Relaxed structures: Fm-3m Al(100) on Pm-3m AuZn(100)

5 cells of Al(100) on 4 of AuZn(100), with [031] along [010]; the film is strained by −0.1% and −0.1% in the plane and +0.3% along its normal. The learned potential PET-MAD placed the film on the substrate, for up to three pairs of terminations. DFT then relaxed up to 6 Å on each side of the interface, with the rest of the substrate held and the rest of the film rigid, and the same atoms of each slab alone.

The interface (Al30Au16Zn16), relaxed in r2SCAN+rVV10:
62
Lattice="6.2797 0 0 0 6.2797 0 0 0 36" pbc="T T F"
Zn 1.566 1.569 6.566
Zn 4.706 1.569 6.566
Zn 1.566 4.709 6.566
Zn 4.706 4.709 6.566
Au 3.137 3.138 7.94
Au 6.277 3.138 7.94
Au 3.137 6.277 7.94
Au 6.277 6.277 7.94
Zn 1.568 1.57 9.554
Zn 4.708 1.57 9.554
Zn 1.568 4.709 9.554
Zn 4.708 4.709 9.554
Au 3.138 3.137 11.088
Au 6.278 3.137 11.088
Au 3.138 6.277 11.088
Au 6.278 6.277 11.088
Zn 1.544 1.546 12.654
Zn 4.729 1.545 12.653
Zn 1.546 4.729 12.654
Zn 4.73 4.728 12.653
Au 3.138 3.137 14.107
Au 3.138 6.277 14.249
Au 6.275 3.137 14.251
Au 6.276 6.277 14.272
Zn 1.655 1.658 15.806
Zn 4.614 1.656 15.809
Zn 1.658 4.618 15.805
Zn 4.617 4.616 15.808
Au 6.277 6.277 17.122
Au 6.277 3.137 17.292
Au 3.135 6.277 17.293
Au 3.134 3.138 17.709
Al 2.513 1.238 19.464
Al 5.033 2.518 19.464
Al 1.234 3.758 19.465
Al 3.753 5.037 19.466
Al 6.272 6.278 19.596
Al 4.375 0.659 21.456
Al 0.653 1.896 21.456
Al 3.133 3.138 21.508
Al 5.612 4.38 21.456
Al 1.891 5.617 21.456
Al 6.272 6.278 23.441
Al 2.494 1.249 23.455
Al 5.022 2.499 23.455
Al 1.244 3.777 23.455
Al 3.772 5.027 23.455
Al 4.389 0.626 25.448
Al 0.621 1.882 25.448
Al 3.133 3.138 25.448
Al 5.645 4.394 25.448
Al 1.877 5.65 25.448
Al 2.502 1.253 27.464
Al 5.014 2.509 27.464
Al 1.246 3.764 27.464
Al 3.758 5.02 27.464
Al 6.27 6.276 27.464
Al 4.386 0.624 29.495
Al 0.619 1.88 29.495
Al 3.131 3.136 29.495
Al 5.642 4.392 29.495
Al 1.875 5.648 29.495

The strained slab of Fm-3m Al(100) alone (Al30), relaxed in r2SCAN+rVV10:
30
Lattice="6.2797 0 0 0 6.2797 0 0 0 24" pbc="T T F"
Al 2.505 1.254 7.073
Al 5.017 2.51 7.073
Al 1.249 3.766 7.073
Al 3.761 5.022 7.073
Al 6.273 6.278 7.073
Al 4.389 0.626 9.075
Al 0.621 1.882 9.075
Al 3.133 3.138 9.075
Al 5.645 4.394 9.075
Al 1.877 5.65 9.075
Al 2.506 1.254 11.048
Al 5.018 2.51 11.048
Al 1.25 3.766 11.048
Al 3.762 5.022 11.048
Al 6.273 6.278 11.048
Al 4.39 0.627 13.011
Al 0.622 1.883 13.011
Al 3.134 3.139 13.011
Al 5.646 4.394 13.011
Al 1.878 5.65 13.011
Al 2.503 1.253 15.027
Al 5.015 2.509 15.027
Al 1.247 3.765 15.027
Al 3.759 5.021 15.027
Al 6.271 6.277 15.027
Al 4.387 0.624 17.058
Al 0.62 1.88 17.058
Al 3.131 3.136 17.058
Al 5.643 4.392 17.058
Al 1.875 5.648 17.058

The interface (Al30Au16Zn16), relaxed in r2SCAN+rVV10:
62
Lattice="6.2797 0 0 0 6.2797 0 0 0 38.4" pbc="T T F"
Au 3.136 3.137 7.699
Au 6.275 3.137 7.699
Au 3.136 6.277 7.699
Au 6.275 6.277 7.699
Zn 1.567 1.57 9.111
Zn 4.707 1.57 9.111
Zn 1.567 4.71 9.111
Zn 4.707 4.71 9.111
Au 0.002 0.003 10.767
Au 3.142 0.003 10.767
Au 0.002 3.143 10.767
Au 3.142 3.143 10.767
Zn 1.57 1.573 12.312
Zn 4.71 1.573 12.312
Zn 1.57 4.713 12.312
Zn 4.71 4.713 12.312
Au 6.271 3.146 13.865
Au 3.143 3.159 13.865
Au 3.155 6.267 13.867
Au 6.265 6.273 13.868
Zn 1.58 1.565 15.359
Zn 4.695 1.585 15.412
Zn 1.558 4.716 15.415
Zn 4.716 4.697 15.464
Au 3.112 0.035 16.972
Au 0.032 0.051 16.967
Au 0.043 3.078 16.98
Au 3.076 3.116 16.984
Zn 4.725 4.701 18.361
Zn 4.69 1.579 18.47
Zn 1.549 4.728 18.468
Zn 1.576 1.553 18.709
Al 3.447 0.965 20.675
Al 5.954 2.187 20.665
Al 2.17 3.462 20.665
Al 0.948 5.968 20.674
Al 4.697 4.717 20.828
Al 5.342 0.335 22.681
Al 1.558 1.577 22.705
Al 4.056 2.819 22.679
Al 0.317 4.073 22.679
Al 2.8 5.358 22.681
Al 3.446 0.937 24.662
Al 5.952 2.217 24.662
Al 2.199 3.464 24.662
Al 4.699 4.717 24.666
Al 0.919 5.969 24.662
Al 5.327 0.321 26.653
Al 1.559 1.577 26.653
Al 4.071 2.833 26.653
Al 0.303 4.089 26.653
Al 2.815 5.345 26.653
Al 3.44 0.947 28.668
Al 5.952 2.203 28.668
Al 2.184 3.459 28.668
Al 4.696 4.715 28.668
Al 0.928 5.971 28.668
Al 5.324 0.319 30.7
Al 1.557 1.575 30.7
Al 4.069 2.83 30.7
Al 0.301 4.086 30.7
Al 2.813 5.342 30.7
